Relaxed structures from a DFT study of a free-standing (-111) film of 6 cation layers cut from monoclinic (P21/c) ZrO2; bare, doped with 1 Ti for Zr per 44 Å² cell

They can include metastable forms, forms that only their symmetry keeps from distorting, and reference structures, such as a clean host or a free molecule. Many lattices were held, and may come from another functional. Learned potentials proposed many of the starting structures, and made any amorphous part.

A film (48 O, 1 Ti and 23 Zr atoms), relaxed in r2SCAN+rVV10:
72
Lattice="6.7597 0 0 3.2553 6.5656 0 0 0 32.2" pbc="T T F"
O 8.563 4.434 6.976
O 5.575 3.567 7.412
O 0.301 0.21 7.515
O 3.404 2.397 7.883
Zr 3.572 4.524 7.861
O 4.038 0.016 8.138
Zr 5.416 1.613 8.131
Zr 2.086 0.902 8.411
Zr 7.191 4.514 8.402
O 7.381 2.351 8.925
O 5.183 5.475 9.122
O 2.381 4.624 9.472
O 5.161 1.91 10.103
O 2.372 1.177 10.491
O 6.933 4.304 10.71
Zr 7.14 2.11 11.039
O 0.183 0.055 11.172
Zr 5.409 5.679 11.269
Zr 8.886 5.054 11.465
O 4.094 4.137 11.6
Zr 3.875 2.108 11.737
O 7.376 6.471 12.045
O 1.902 3.013 12.247
O 5.824 2.235 12.615
O 5.187 6.127 13.297
O 9.127 5.311 13.676
O 3.645 1.884 13.88
Zr 7.138 6.232 14.197
O 6.936 4.193 14.333
Zr 2.138 3.298 14.468
Zr 5.626 2.63 14.633
O 7.587 1.733 14.755
Zr 3.881 6.256 14.877
O 4.122 4.045 15.216
O 5.396 0.612 15.407
O 5.838 6.37 15.788
O 1.93 3.709 16.466
O 5.875 2.901 16.85
O 3.647 6.038 17.039
Zr 3.884 3.826 17.378
O 3.684 1.785 17.511
Zr 5.646 0.883 17.626
Zr 2.374 0.218 17.787
O 7.586 5.887 17.913
Zr 7.39 3.849 18.057
O 0.869 1.631 18.384
O 5.398 4.77 18.581
O 2.579 3.971 18.954
O 5.45 1.247 19.644
O 2.616 0.487 20.015
O 7.152 3.611 20.203
Zr 7.395 1.409 20.529
O 3.681 5.947 20.684
Zr 5.638 5.016 20.784
O 4.328 3.453 21.046
Zr 2.369 4.394 20.991
Zr 4.128 1.406 21.216
O 7.588 5.742 21.586
O 2.149 2.351 21.759
O 6.09 1.649 22.136
O 5.381 5.399 22.801
O 2.616 4.606 23.144
O 3.867 1.106 23.302
Zr 7.39 5.519 23.827
Zr 2.481 2.639 23.857
Zr 5.824 1.877 24.125
O 1.121 1.033 24.221
O 7.284 3.477 24.229
Ti 4.326 5.721 24.282
O 4.252 3.179 24.721
O 8.936 6.505 24.818
O 5.805 5.638 25.224

A film (48 O, 1 Ti and 23 Zr atoms), relaxed in r2SCAN+rVV10:
72
Lattice="6.7597 0 0 3.2553 6.5656 0 0 0 32.3" pbc="T T F"
O 8.556 4.424 7.009
O 5.568 3.555 7.444
O 0.294 0.198 7.548
O 3.398 2.383 7.909
Zr 3.565 4.511 7.893
O 4.033 0.003 8.177
Zr 5.41 1.6 8.164
Zr 2.08 0.89 8.444
Zr 7.184 4.501 8.436
O 7.375 2.339 8.957
O 5.177 5.462 9.154
O 2.377 4.607 9.505
O 5.155 1.902 10.135
O 2.366 1.166 10.523
O 6.927 4.293 10.742
Zr 7.134 2.099 11.072
O 0.176 0.044 11.201
Zr 5.402 5.668 11.301
Zr 8.881 5.043 11.496
O 4.088 4.126 11.635
Zr 3.869 2.097 11.77
O 7.37 6.461 12.076
O 1.896 3.002 12.28
O 5.819 2.222 12.648
O 5.181 6.12 13.329
O 9.121 5.302 13.708
O 3.64 1.874 13.913
Zr 7.133 6.223 14.228
O 6.93 4.183 14.364
Zr 2.132 3.289 14.501
Zr 5.62 2.62 14.667
O 7.582 1.724 14.79
Zr 3.875 6.247 14.91
O 4.115 4.035 15.25
O 5.39 0.602 15.44
O 5.833 6.36 15.82
O 1.923 3.702 16.499
O 5.87 2.892 16.884
O 3.641 6.028 17.073
Zr 3.879 3.818 17.413
O 3.679 1.775 17.541
Zr 5.639 0.875 17.664
Zr 2.371 0.208 17.816
O 7.582 5.878 17.951
Zr 7.389 3.839 18.091
O 0.863 1.62 18.413
O 5.397 4.762 18.611
O 2.573 3.955 18.988
O 5.449 1.242 19.683
O 2.601 0.492 20.049
O 7.153 3.59 20.248
Zr 7.389 1.386 20.551
O 3.675 5.929 20.73
Zr 5.641 5.005 20.812
Zr 2.357 4.375 21.035
O 4.322 3.436 21.075
Zr 4.114 1.392 21.27
O 7.602 5.765 21.585
O 2.133 2.319 21.837
O 6.096 1.608 22.18
O 5.415 5.369 22.81
O 2.572 4.527 23.161
O 3.852 1.162 23.365
Ti 2.411 2.566 23.781
Zr 7.362 5.534 23.871
Zr 5.879 1.915 24.127
O 7.318 3.453 24.125
O 1.239 1.151 24.294
Zr 4.204 5.49 24.391
O 4.116 3.255 24.68
O 9.026 6.525 24.808
O 5.964 5.546 25.291

A film (48 O, 1 Ti and 23 Zr atoms), relaxed in r2SCAN+rVV10:
72
Lattice="6.7597 0 0 3.2553 6.5656 0 0 0 32.2" pbc="T T F"
O 8.56 4.414 6.986
O 5.574 3.544 7.421
O 0.299 0.187 7.524
O 3.404 2.37 7.881
Zr 3.57 4.499 7.869
Zr 5.417 1.587 8.14
O 7.295 6.558 8.159
Zr 2.085 0.88 8.42
Zr 7.188 4.491 8.413
O 7.38 2.328 8.933
O 5.181 5.452 9.13
O 2.384 4.591 9.482
O 5.16 1.896 10.111
O 2.372 1.157 10.498
O 6.932 4.283 10.718
Zr 7.14 2.088 11.048
O 0.181 0.033 11.171
Zr 5.409 5.659 11.276
Zr 8.886 5.034 11.473
O 4.096 4.118 11.618
Zr 3.875 2.088 11.744
O 7.376 6.452 12.05
O 1.902 2.993 12.256
O 5.826 2.207 12.624
O 5.186 6.122 13.302
O 9.127 5.298 13.682
O 3.646 1.867 13.888
Zr 7.139 6.218 14.203
O 6.935 4.177 14.328
Zr 2.139 3.283 14.475
Zr 5.626 2.617 14.639
O 7.589 1.72 14.774
Zr 3.881 6.242 14.883
O 4.121 4.032 15.22
O 5.396 0.598 15.414
O 5.84 6.345 15.794
O 1.928 3.711 16.47
O 5.874 2.895 16.855
O 3.646 6.027 17.046
Zr 3.885 3.819 17.386
O 3.682 1.774 17.499
Zr 5.642 0.876 17.63
Zr 2.374 0.208 17.79
O 7.589 5.88 17.929
Zr 7.39 3.842 18.06
O 0.864 1.623 18.38
O 5.402 4.763 18.589
O 2.581 3.947 18.96
O 5.444 1.256 19.652
O 2.607 0.495 20.008
O 7.15 3.598 20.209
Zr 7.393 1.397 20.513
O 3.683 5.937 20.67
Zr 5.65 5.009 20.797
Zr 2.349 4.403 20.992
O 4.347 3.44 21.078
Zr 4.116 1.376 21.231
O 7.594 5.77 21.562
O 2.122 2.327 21.774
O 6.1 1.607 22.163
O 5.407 5.528 22.804
O 2.731 4.557 23.064
O 3.847 1.179 23.36
Zr 2.404 2.643 23.84
Ti 7.176 5.577 23.916
O 7.22 3.636 24.02
Zr 5.802 1.898 24.097
Zr 4.107 5.553 24.313
O 1.017 1.164 24.443
O 8.845 6.425 24.686
O 4.204 3.351 24.773
O 6.023 5.713 25.214

A film (48 O, 1 Ti and 23 Zr atoms), relaxed in r2SCAN+rVV10:
72
Lattice="6.7597 0 0 3.2553 6.5656 0 0 0 32.2" pbc="T T F"
O 8.556 4.444 6.983
O 5.569 3.576 7.417
O 0.295 0.219 7.521
O 3.398 2.404 7.884
Zr 3.566 4.533 7.867
O 4.033 0.024 8.148
Zr 5.411 1.622 8.136
Zr 2.08 0.91 8.417
Zr 7.184 4.523 8.409
O 7.375 2.36 8.93
O 5.176 5.484 9.128
O 2.376 4.631 9.478
O 5.155 1.921 10.108
O 2.365 1.186 10.496
O 6.926 4.315 10.715
Zr 7.133 2.12 11.044
O 0.177 0.066 11.178
Zr 5.402 5.69 11.276
Zr 8.88 5.065 11.47
O 4.087 4.147 11.607
Zr 3.868 2.118 11.741
O 7.37 6.481 12.051
O 1.895 3.024 12.251
O 5.817 2.247 12.618
O 5.181 6.133 13.305
O 9.118 5.322 13.682
O 3.639 1.892 13.883
Zr 7.129 6.241 14.205
O 6.928 4.203 14.344
Zr 2.131 3.307 14.468
Zr 5.619 2.637 14.636
O 7.577 1.741 14.749
Zr 3.871 6.268 14.886
O 4.118 4.055 15.219
O 5.386 0.622 15.418
O 5.828 6.39 15.797
O 1.926 3.702 16.464
O 5.868 2.903 16.856
O 3.635 6.046 17.041
Zr 3.882 3.839 17.375
O 3.68 1.794 17.512
Zr 5.625 0.885 17.643
Zr 2.372 0.232 17.797
O 7.579 5.888 17.901
Zr 7.38 3.852 18.047
O 0.842 1.619 18.399
O 5.398 4.791 18.574
O 2.57 3.986 18.936
O 5.391 1.231 19.686
O 2.686 0.547 20.052
O 7.136 3.599 20.174
Zr 7.41 1.397 20.523
O 3.724 5.922 20.647
Zr 5.698 5.065 20.77
O 4.334 3.344 21.016
Zr 2.348 4.398 20.957
Ti 4.204 1.505 21.161
O 7.611 5.745 21.514
O 2.113 2.378 21.717
O 6.053 1.609 22.073
O 5.387 5.354 22.751
O 3.883 1.163 23.149
O 2.604 4.599 23.105
Zr 2.431 2.588 23.765
Zr 7.345 5.554 23.775
Zr 5.825 1.906 24.049
O 7.241 3.487 24.075
O 1.094 1.085 24.236
Zr 4.197 5.556 24.352
O 4.215 3.25 24.691
O 8.922 6.536 24.783
O 5.967 5.671 25.217

A film (48 O, 1 Ti and 23 Zr atoms), relaxed in r2SCAN+rVV10:
72
Lattice="6.7597 0 0 3.2553 6.5656 0 0 0 32.1" pbc="T T F"
O 8.544 4.414 6.977
O 5.558 3.544 7.411
O 0.284 0.186 7.513
O 3.388 2.369 7.866
Zr 3.554 4.498 7.86
Zr 5.401 1.587 8.131
O 7.28 6.558 8.151
Zr 2.07 0.88 8.408
Zr 7.172 4.489 8.403
O 7.365 2.328 8.923
O 5.166 5.452 9.12
O 2.37 4.587 9.474
O 5.143 1.901 10.1
O 2.357 1.159 10.487
O 6.917 4.286 10.708
Zr 7.126 2.091 11.038
O 0.166 0.035 11.159
Zr 5.394 5.661 11.265
Zr 8.872 5.036 11.463
O 4.082 4.121 11.613
Zr 3.856 2.09 11.734
O 7.361 6.456 12.04
O 1.886 2.996 12.245
O 5.809 2.207 12.612
O 5.171 6.131 13.292
O 9.113 5.304 13.674
O 3.629 1.875 13.879
Zr 7.124 6.224 14.194
O 6.917 4.183 14.307
Zr 2.119 3.293 14.473
Zr 5.609 2.626 14.62
O 7.572 1.728 14.764
Zr 3.872 6.25 14.871
O 4.105 4.038 15.212
O 5.383 0.607 15.399
O 5.828 6.347 15.787
O 1.904 3.725 16.463
O 5.857 2.906 16.839
O 3.636 6.037 17.038
Zr 3.865 3.821 17.367
O 3.672 1.779 17.5
Zr 5.638 0.884 17.594
Zr 2.366 0.202 17.797
O 7.584 5.889 17.907
Zr 7.342 3.864 18.068
O 0.873 1.649 18.367
O 5.373 4.764 18.588
O 2.548 3.928 18.944
O 5.474 1.27 19.611
O 2.618 0.446 19.995
O 7.085 3.685 20.227
Zr 7.433 1.41 20.481
O 3.735 5.927 20.589
Ti 5.538 4.964 20.754
Zr 2.351 4.441 20.92
O 4.416 3.518 20.985
Zr 4.14 1.363 21.145
O 7.674 5.832 21.504
O 2.2 2.375 21.676
O 6.138 1.606 22.095
O 5.443 5.406 22.597
O 2.635 4.606 23.051
O 3.918 1.173 23.266
Zr 7.41 5.569 23.723
Zr 2.474 2.623 23.772
Zr 5.9 1.916 24.046
O 7.294 3.504 24.061
O 1.154 1.112 24.246
Zr 4.245 5.567 24.253
O 4.26 3.323 24.653
O 9.004 6.513 24.743
O 6.002 5.66 25.123

A film (48 O, 1 Ti and 23 Zr atoms), relaxed in r2SCAN+rVV10:
72
Lattice="6.7597 0 0 3.2553 6.5656 0 0 0 32.2" pbc="T T F"
O 8.578 4.429 6.98
O 5.586 3.573 7.424
O 0.313 0.223 7.52
O 3.416 2.419 7.933
Zr 3.581 4.539 7.875
O 4.034 0.026 8.089
Zr 5.423 1.621 8.139
Zr 2.099 0.907 8.416
Zr 7.205 4.53 8.403
O 7.394 2.361 8.937
O 5.195 5.486 9.132
O 2.384 4.684 9.476
O 5.174 1.861 10.117
O 2.389 1.163 10.499
O 6.946 4.32 10.706
Zr 7.148 2.106 11.035
O 0.207 0.064 11.241
Zr 5.427 5.668 11.28
Zr 8.885 5.068 11.491
O 4.096 4.133 11.598
Zr 3.873 2.091 11.76
O 7.379 6.46 12.134
O 1.896 3.017 12.239
O 5.828 2.29 12.601
O 5.256 6.13 13.316
O 9.134 5.293 13.663
O 3.631 1.896 13.873
Ti 7.051 6.139 14.191
O 6.924 4.293 14.325
Zr 2.143 3.309 14.439
Zr 5.578 2.593 14.601
O 7.55 1.751 14.721
Zr 3.863 6.264 14.821
O 4.129 4.056 15.185
O 5.334 0.57 15.322
O 5.903 6.392 15.693
O 1.934 3.701 16.433
O 5.874 2.889 16.798
O 3.673 6.049 16.958
Zr 3.89 3.824 17.33
O 3.691 1.784 17.454
Zr 5.646 0.872 17.552
Zr 2.394 0.219 17.713
O 7.596 5.882 17.87
Zr 7.389 3.839 18.007
O 0.875 1.625 18.314
O 5.404 4.772 18.515
O 2.583 3.961 18.906
O 5.455 1.27 19.574
O 2.617 0.497 19.938
O 7.152 3.603 20.152
Zr 7.404 1.4 20.452
O 3.68 5.939 20.601
Zr 5.645 5.024 20.73
Zr 2.362 4.398 20.931
O 4.335 3.455 21.019
Zr 4.139 1.401 21.15
O 7.598 5.772 21.484
O 2.147 2.332 21.701
O 6.116 1.6 22.087
O 5.391 5.45 22.723
O 2.59 4.6 23.075
O 3.896 1.158 23.266
Zr 2.432 2.606 23.781
Zr 7.342 5.562 23.793
Zr 5.861 1.897 24.059
O 7.239 3.494 24.052
O 1.114 1.112 24.311
Zr 4.201 5.55 24.334
O 4.218 3.299 24.677
O 8.958 6.509 24.781
O 5.97 5.64 25.22

A film (48 O, 1 Ti and 23 Zr atoms), relaxed in r2SCAN+rVV10:
72
Lattice="6.7597 0 0 3.2553 6.5656 0 0 0 32.2" pbc="T T F"
O 8.514 4.438 6.984
O 5.529 3.569 7.419
O 0.254 0.216 7.523
O 3.359 2.402 7.894
Zr 3.523 4.529 7.866
O 3.992 0.02 8.144
Zr 5.372 1.616 8.139
Zr 2.041 0.906 8.421
Zr 7.14 4.519 8.412
O 7.337 2.356 8.935
O 5.138 5.479 9.129
O 2.334 4.634 9.476
O 5.121 1.908 10.113
O 2.331 1.18 10.501
O 6.89 4.31 10.719
Zr 7.099 2.116 11.049
O 0.142 0.061 11.183
Zr 5.366 5.686 11.286
Zr 8.848 5.059 11.466
O 4.05 4.138 11.598
Zr 3.839 2.111 11.744
O 7.338 6.473 12.057
O 1.864 3.019 12.252
O 5.785 2.245 12.625
O 5.145 6.116 13.311
O 9.089 5.309 13.683
O 3.612 1.884 13.891
Zr 7.098 6.225 14.201
O 6.906 4.189 14.375
Zr 2.107 3.296 14.456
O 7.557 1.727 14.731
Zr 5.596 2.608 14.658
Zr 3.818 6.267 14.907
O 4.111 4.055 15.233
O 5.35 0.602 15.428
O 5.786 6.359 15.788
O 1.938 3.678 16.457
O 5.866 2.82 16.867
O 3.561 6.104 17.075
Zr 3.902 3.814 17.359
O 3.736 1.755 17.474
Ti 5.543 0.833 17.619
Zr 2.358 0.245 17.747
O 7.655 5.93 17.844
Zr 7.382 3.814 18.005
O 0.919 1.67 18.345
O 5.436 4.792 18.503
O 2.585 3.941 18.918
O 5.471 1.215 19.488
O 2.636 0.478 19.954
O 7.152 3.597 20.157
Zr 7.428 1.391 20.424
O 3.701 5.932 20.62
Zr 5.662 5.012 20.733
Zr 2.377 4.389 20.921
O 4.353 3.432 20.978
Zr 4.158 1.389 21.127
O 7.621 5.762 21.479
O 2.167 2.321 21.686
O 6.118 1.602 22.047
O 5.421 5.39 22.729
O 2.61 4.576 23.073
O 3.914 1.134 23.239
Zr 2.454 2.581 23.766
Zr 7.363 5.534 23.787
Zr 5.88 1.873 24.03
O 7.265 3.466 24.063
O 1.131 1.077 24.258
Zr 4.223 5.523 24.33
O 4.242 3.265 24.665
O 8.975 6.494 24.769
O 5.99 5.628 25.216
